Relaxed structures: Cmcm TaB(001) on Pm-3m Ba3SnO(110)

6 cells of TaB(001) on 2 of Ba3SnO(110), with [100] along [1-11]; the film is strained by +2.5% and −4.1% in the plane and +0.5% along its normal. The learned potential PET-MAD placed the film on the substrate, for up to three pairs of terminations. DFT then relaxed up to 6 Å on each side of the interface, with the rest of the substrate held and the rest of the film rigid, and the same atoms of each slab alone.

The interface (48 B, 18 Ba, 6 O, 6 Sn and 48 Ta atoms), relaxed in r2SCAN+rVV10:
126
Lattice="5.4378 7.6901 0 -5.4378 7.6901 0 0 0 38.4" pbc="T T F"
Ba -2.723 6.254 7.412
Ba 2.715 6.254 7.412
Ba -0.005 3.695 8.761
Ba -0.005 11.385 8.761
O -2.721 4.202 8.858
O 2.717 4.202 8.858
Sn -0.002 7.58 9.077
Sn -0.002 15.27 9.077
Ba -2.719 9.461 10.628
Ba 2.719 9.461 10.628
Ba -2.719 5.558 11.044
Ba 2.719 5.558 11.044
Ba 0 0 12.752
Sn 0 3.845 12.752
O -2.719 7.69 12.752
Ba 0 7.69 12.752
O 2.719 7.69 12.752
Sn 0 11.535 12.752
Ba -2.65 5.476 14.466
Ba 2.663 5.473 14.481
Ba -2.806 9.497 14.93
Ba 2.758 9.536 14.894
Sn 0.01 7.681 16.446
O 2.574 11.629 16.378
O 2.701 3.911 16.469
Ba -0.027 11.169 17.036
Sn -0.02 0.164 17.163
Ba 0.04 3.649 17.227
Ba -2.734 6.226 17.735
Ba 2.559 6.212 17.722
Ta 0.382 7.547 19.918
Ta -4.148 8.783 19.95
B -1.89 9.11 20.025
Ta 2.237 10.084 20.04
Ta -2.333 11.36 20.045
B -0.056 11.706 20.043
Ta -0.456 13.969 19.955
B -0.962 2.713 20.08
Ta -1.409 4.958 20.148
B 0.878 5.274 20.055
B 2.659 7.864 20.097
B -3.666 6.572 20.195
Ta 0.67 3.482 21.491
Ta 2.487 6.072 21.498
Ta -2.052 7.366 21.517
Ta 4.285 8.621 21.519
Ta -0.251 9.906 21.474
Ta 1.552 12.466 21.514
B -1.73 3.254 21.622
B 0.111 5.856 21.585
B -4.476 7.143 21.622
B 1.864 8.4 21.589
B -2.654 9.673 21.576
B -0.841 12.266 21.567
B -0.88 2.666 23.145
Ta -1.449 5 23.142
B 0.932 5.237 23.136
Ta 0.352 7.569 23.143
B 2.736 7.795 23.142
Ta -4.171 8.852 23.148
B -1.787 9.085 23.137
Ta 2.165 10.125 23.14
Ta -2.356 11.408 23.131
B 0.015 11.638 23.136
Ta -0.557 13.969 23.146
B -3.611 6.521 23.155
B -1.73 3.269 24.74
Ta 0.644 3.513 24.715
B 0.084 5.839 24.735
Ta 2.455 6.077 24.713
B -4.451 7.117 24.739
Ta -2.075 7.362 24.715
B 1.891 8.396 24.735
Ta 4.265 8.64 24.718
B -2.636 9.68 24.734
Ta -0.263 9.922 24.714
B -0.825 12.241 24.731
Ta 1.547 12.481 24.715
B -0.889 2.686 26.313
Ta -1.461 5.004 26.313
B 0.923 5.249 26.313
B -3.608 6.531 26.313
Ta 0.352 7.567 26.313
B 2.736 7.813 26.313
Ta -4.179 8.849 26.313
B -1.796 9.094 26.313
Ta 2.165 10.13 26.313
Ta -2.367 11.412 26.313
B 0.017 11.658 26.313
Ta -0.554 13.975 26.313
B -1.735 3.275 27.888
Ta 0.653 3.512 27.891
B 0.078 5.839 27.888
Ta 2.466 6.076 27.891
B -4.453 7.12 27.888
Ta -2.065 7.357 27.891
B 1.891 8.402 27.888
Ta 4.279 8.639 27.891
B -2.641 9.684 27.888
Ta -0.253 9.921 27.891
B -0.828 12.247 27.888
Ta 1.56 12.484 27.891
B -0.866 2.663 29.444
B 0.947 5.226 29.444
B -3.585 6.508 29.444
B 2.759 7.789 29.444
B -1.772 9.071 29.444
B 0.041 11.635 29.444
Ta -1.469 5.012 29.52
Ta 0.344 7.575 29.52
Ta -4.188 8.857 29.52
Ta 2.156 10.139 29.52
Ta -2.375 11.42 29.52
Ta -0.562 13.984 29.52
B -1.647 3.214 30.967
Ta 0.596 3.551 31.025
B 0.166 5.777 30.967
Ta 2.408 6.115 31.025
B -4.366 7.059 30.967
Ta -2.123 7.397 31.025
B 1.979 8.341 30.967
Ta 4.221 8.678 31.025
B -2.553 9.622 30.967
Ta -0.311 9.96 31.025
B -0.74 12.185 30.967
Ta 1.502 12.523 31.025

The strained slab of Cmcm TaB(001) alone (48 B and 48 Ta atoms), relaxed in r2SCAN+rVV10:
96
Lattice="5.4378 7.6901 0 -5.4378 7.6901 0 0 0 25.6" pbc="T T F"
B -0.958 2.71 7.344
Ta -1.393 4.943 7.332
B 0.854 5.274 7.344
B -3.679 6.557 7.343
Ta 0.42 7.506 7.332
B 2.667 7.837 7.344
Ta -4.113 8.789 7.333
B -1.867 9.12 7.343
Ta 2.232 10.07 7.332
Ta -2.301 11.352 7.333
B -0.054 11.684 7.343
Ta -0.488 13.916 7.333
Ta 0.674 3.481 8.781
Ta 2.486 6.044 8.781
Ta -2.045 7.326 8.78
Ta 4.299 8.607 8.781
Ta -0.233 9.889 8.78
Ta 1.58 12.453 8.78
B -1.733 3.262 8.883
B 0.08 5.826 8.883
B -4.452 7.107 8.883
B 1.892 8.389 8.883
B -2.639 9.671 8.883
B -0.826 12.234 8.883
B -0.875 2.652 10.418
Ta -1.446 4.983 10.425
B 0.938 5.215 10.418
B -3.593 6.496 10.417
Ta 0.367 7.546 10.425
B 2.75 7.779 10.418
Ta -4.164 8.828 10.425
B -1.78 9.06 10.417
Ta 2.18 10.11 10.425
Ta -2.351 11.391 10.425
B 0.032 11.623 10.417
Ta -0.539 13.955 10.425
B -1.722 3.254 12.022
Ta 0.649 3.497 11.997
B 0.091 5.817 12.022
Ta 2.462 6.061 11.997
B -4.441 7.098 12.022
Ta -2.07 7.342 11.997
B 1.903 8.38 12.022
Ta 4.274 8.624 11.997
B -2.628 9.662 12.022
Ta -0.257 9.905 11.997
B -0.816 12.225 12.022
Ta 1.555 12.469 11.997
B -0.882 2.669 13.595
Ta -1.453 4.987 13.595
B 0.93 5.233 13.595
B -3.601 6.514 13.595
Ta 0.359 7.551 13.595
B 2.743 7.796 13.595
Ta -4.172 8.832 13.595
B -1.788 9.078 13.595
Ta 2.172 10.114 13.595
Ta -2.36 11.396 13.595
B 0.024 11.641 13.595
Ta -0.547 13.959 13.595
B -1.728 3.259 15.17
Ta 0.66 3.496 15.174
B 0.085 5.822 15.17
Ta 2.473 6.059 15.174
B -4.446 7.104 15.17
Ta -2.058 7.341 15.174
B 1.898 8.386 15.17
Ta 4.286 8.623 15.174
B -2.634 9.667 15.17
Ta -0.246 9.905 15.174
B -0.821 12.231 15.17
Ta 1.567 12.468 15.174
B -0.859 2.646 16.726
B 0.954 5.21 16.726
B -3.578 6.491 16.726
B 2.767 7.773 16.726
B -1.765 9.055 16.726
B 0.048 11.618 16.726
Ta -1.462 4.996 16.802
Ta 0.351 7.559 16.802
Ta -4.18 8.841 16.802
Ta 2.164 10.122 16.802
Ta -2.368 11.404 16.802
Ta -0.555 13.967 16.802
B -1.64 3.197 18.25
B 0.173 5.761 18.25
B -4.358 7.042 18.25
B 1.986 8.324 18.25
B -2.546 9.606 18.25
B -0.733 12.169 18.25
Ta 0.603 3.535 18.307
Ta 2.415 6.098 18.307
Ta -2.116 7.38 18.307
Ta 4.228 8.662 18.307
Ta -0.304 9.943 18.307
Ta 1.509 12.507 18.307
